Relaxed crystal structures

IrB (F-43m), relaxed in r2SCAN:
{"group": "F-43m", "cell": {"a": 4.693}, "sites": [["Ir", "4a", 0, 0, 0], ["B", "4c", 0.25, 0.25, 0.25]]}
